Relaxed structures from a DFT study of the gas-phase insertion WO2Cl2 + SiCl2 → WO2(SiCl3)Cl

They can include metastable forms and fragments. Learned potentials proposed many of the starting structures.

A free molecule (4 Cl, 2 O, 1 Si and 1 W atoms, singlet), relaxed in ωB97X-D3(BJ):
8
pbc="F F F"
W 0.832 0.938 -0.489
Cl 2.152 0.006 -2.067
Cl 0.339 -2.272 1.28
Si -0.776 -0.765 0.492
Cl -1.989 0.01 1.91
Cl -1.889 -1.507 -1.041
O 1.595 1.473 0.924
O -0.263 2.117 -1.009
